Relaxed point defects in N3Zn4Co12 (Im-3m)

Each is one defect in a periodic cell, named by the atoms that it adds and removes. Nearby atoms may have rearranged, and its site needn't be the most stable one. Unless it was free, the lattice is the bulk crystal's, which may come from another functional.

Cu in place of one Co atom (Co47CuN12Zn16, net moment 56.3 μB), relaxed in r2SCAN:
76
Lattice="7.3641 7.3641 0 0 -7.3641 7.3641 7.3641 0 -7.3641" pbc="T T T"
Co 7.317 0.002 -5.576
Zn 9.182 1.822 -5.543
Co 11.044 3.681 -5.46
Zn 12.898 5.526 -5.523
Co 7.373 -1.839 -3.674
N 3.681 0.002 -3.675
Co 5.524 0.002 -3.655
N 7.359 0.002 -3.695
Co 9.204 0.002 -3.695
Co 7.373 1.842 -3.674
Co 11.044 1.904 -3.684
N 7.378 3.684 -3.681
Co 9.276 3.684 -3.681
Co 12.83 3.684 -3.681
Co 11.044 5.463 -3.678
Co 11.044 3.687 -1.901
Co 7.373 -3.673 -1.839
Zn 5.532 -1.846 -1.847
Zn 9.214 -1.841 -1.842
Co 3.704 0.002 -1.831
Co 7.381 0.002 -1.787
Co 11.052 0.002 -1.845
Zn 9.214 1.845 -1.841
Zn 12.898 1.842 -1.839
Zn 5.531 1.85 -1.847
Co 7.373 3.677 -1.839
Zn 9.182 5.546 -1.819
Co 7.317 -5.576 0.001
N 3.681 -3.675 0.001
Co 5.524 -3.654 0.001
N 7.359 -3.695 0.001
Co 9.204 -3.694 0.001
Co 3.704 -1.83 0.001
Co 7.381 -1.787 0.001
Co 11.052 -1.845 0.001
Cu 1.748 0.002 0.001
N 3.789 0.002 0.001
Co 5.642 0.002 0.001
Co 9.155 0.002 0.001
N 11.057 0.002 0.001
Co 12.952 0.002 0.001
Co 3.704 1.834 0.001
Co 7.381 1.79 0.001
Co 11.051 1.848 0.001
N 3.681 3.678 0.001
Co 5.524 3.658 0.001
N 7.359 3.698 0.001
Co 9.204 3.698 0.001
Co 7.317 5.579 0.001
Zn 5.534 -5.522 1.841
Co 7.373 -3.673 1.842
Zn 1.818 -1.818 1.821
Zn 5.531 -1.846 1.849
Zn 9.214 -1.841 1.844
Co 3.704 0.002 1.833
Co 7.381 0.002 1.79
Co 11.052 0.002 1.848
Zn 5.531 1.85 1.849
Zn 9.214 1.845 1.844
Co 7.373 3.677 1.842
Co 3.68 -3.677 1.904
Co 3.68 -5.46 3.686
N 0.014 -3.68 3.683
Co 1.912 -3.68 3.683
Co 5.466 -3.68 3.683
Co 3.68 -1.901 3.68
Co 7.373 -1.839 3.676
N 3.681 0.002 3.678
Co 5.524 0.002 3.657
N 7.359 0.002 3.698
Co 9.204 0.002 3.697
Co 7.373 1.842 3.676
Zn 1.818 -5.542 5.545
Co 3.68 -3.683 5.463
Zn 5.534 -1.838 5.525
Co 7.317 0.002 5.579

Cu in place of one Zn atom (Co48CuN12Zn15, net moment 59.5 μB), relaxed in r2SCAN:
76
Lattice="7.3641 7.3641 0 0 -7.3641 7.3641 7.3641 0 -7.3641" pbc="T T T"
N 11.046 3.68 -7.354
Co 7.379 0.013 -5.587
Cu 9.208 1.843 -5.522
Co 11.038 3.672 -5.457
Zn 12.89 5.525 -5.522
Co 7.363 -1.839 -3.681
N 3.686 0.002 -3.68
Co 5.527 -0.002 -3.681
N 7.371 0.005 -3.69
Co 9.208 -0.007 -3.672
N 11.046 0.011 -3.684
Co 7.359 1.843 -3.673
Co 11.038 1.908 -3.692
N 7.377 3.68 -3.684
Co 9.274 3.673 -3.692
Co 12.827 3.683 -3.682
Co 11.048 5.462 -3.682
Co 11.049 3.683 -1.903
Co 7.363 -3.68 -1.839
Zn 5.527 -1.839 -1.84
Zn 9.208 -1.839 -1.84
Co 3.685 -0.002 -1.839
Co 7.367 0.002 -1.782
Co 11.053 0.002 -1.84
Zn 5.526 1.843 -1.84
Zn 9.21 1.844 -1.843
Zn 12.89 1.843 -1.84
Co 7.368 3.688 -1.84
Zn 9.208 5.525 -1.84
Co 7.379 -5.586 0.013
N 3.686 -3.679 0.002
Co 5.527 -3.68 -0.002
N 7.371 -3.689 0.005
Co 9.208 -3.672 -0.008
Co 3.685 -1.839 -0.002
Co 7.367 -1.781 0.001
Co 11.053 -1.84 0.001
Co 1.78 0.014 0.013
N 3.677 0.005 0.005
Co 5.585 0.002 0.001
Co 9.146 0.002 0.002
N 11.049 0.001 0
Co 12.954 0.003 0.002
Co 3.693 1.843 -0.007
Co 7.368 1.78 0.002
Co 11.049 1.843 0.002
Co 5.526 3.687 0.001
N 7.367 3.684 0
Co 9.208 3.684 0.002
Co 7.368 5.588 0.002
Zn 5.53 -5.523 1.841
Co 7.359 -3.672 1.842
Zn 1.843 -1.835 1.841
Zn 5.526 -1.839 1.842
Zn 9.21 -1.843 1.844
Co 3.693 -0.007 1.842
Co 7.368 0.002 1.78
Co 11.049 0.002 1.842
Zn 5.523 1.844 1.844
Zn 9.208 1.843 1.842
Co 7.368 3.684 1.842
Co 3.684 -3.681 1.905
Co 3.684 -5.459 3.682
N 0.004 -3.679 3.684
Co 1.907 -3.681 3.682
Co 5.469 -3.68 3.683
Co 3.685 -1.897 3.683
Co 7.368 -1.84 3.687
Co 5.526 0.002 3.687
N 7.367 0.001 3.683
Co 9.208 0.002 3.683
Co 7.368 1.843 3.683
Zn 1.843 -5.523 5.528
Co 3.685 -3.68 5.466
Zn 5.526 -1.84 5.524
Co 7.368 0.003 5.587

Cu in place of one N atom (Co48CuN11Zn16, net moment 58.9 μB), relaxed in r2SCAN:
76
Lattice="7.3641 7.3641 0 0 -7.3641 7.3641 7.3641 0 -7.3641" pbc="T T T"
Co 7.357 0.017 -5.597
Co 11.267 3.684 -5.632
Zn 12.902 5.56 -5.557
Zn 9.234 1.926 -5.438
Co 7.329 -1.834 -3.681
N 7.339 -0.013 -3.681
Co 5.494 0.081 -3.681
Co 9.169 0.085 -3.681
Co 11.267 1.733 -3.681
Co 7.157 1.799 -3.681
Cu 8.304 3.685 -3.68
Co 10.341 3.684 -3.681
Co 12.819 3.684 -3.681
Co 11.268 5.635 -3.681
Zn 9.234 1.926 -1.923
Zn 9.234 5.442 -1.923
Co 7.329 -3.68 -1.835
Zn 5.538 -1.804 -1.805
Zn 9.177 -1.838 -1.839
Co 3.645 0.009 -1.839
Co 7.357 0.017 -1.765
Co 11.009 -0.005 -1.839
Zn 5.435 1.833 -1.831
Zn 12.902 1.808 -1.805
Co 7.155 3.683 -1.795
Co 11.268 3.684 -1.73
Co 5.494 3.684 -0.078
Co 9.169 3.684 -0.082
Co 7.357 -5.596 0.016
N 7.339 -3.68 -0.014
Co 3.645 -1.839 0.008
Co 7.357 -1.764 0.017
Co 11.009 -1.838 -0.006
Co 1.753 0.002 0.001
N 3.657 0.002 0.001
Co 5.56 0.002 0.001
Co 9.117 0.002 0.001
N 11.021 0.002 0.001
Co 12.924 0.002 0.001
Co 3.645 1.842 -0.006
Co 7.357 1.768 -0.014
Co 11.009 1.842 0.008
N 7.339 3.684 0.016
Co 7.357 5.6 -0.014
N 3.633 -3.68 0.105
Co 5.494 -3.681 0.081
Co 9.169 -3.68 0.085
Zn 5.435 -5.531 1.833
Co 7.156 -3.681 1.798
Zn 1.813 -1.838 1.841
Zn 5.435 -1.83 1.833
Co 3.645 -0.005 1.841
Co 7.357 -0.014 1.767
Co 11.009 0.009 1.842
Zn 5.538 1.808 1.807
Zn 9.177 1.842 1.841
Co 7.329 3.684 1.838
Co 3.604 -3.68 1.935
Zn 9.234 -1.923 1.926
N 3.633 -7.259 3.683
Co 3.604 -5.428 3.683
N 0.015 -3.68 3.683
Co 1.886 -3.68 3.683
Co 5.466 -3.681 3.683
Co 3.604 -1.932 3.683
Co 7.155 -1.794 3.683
N 3.633 -0.102 3.683
Co 5.494 -0.077 3.683
Co 9.169 -0.082 3.683
N 7.339 0.017 3.683
Co 7.329 1.838 3.683
Co 3.604 -3.68 5.431
Zn 1.813 -5.522 5.526
Zn 5.434 -1.83 5.534
Co 7.357 -0.014 5.599
N 3.633 -3.68 7.262
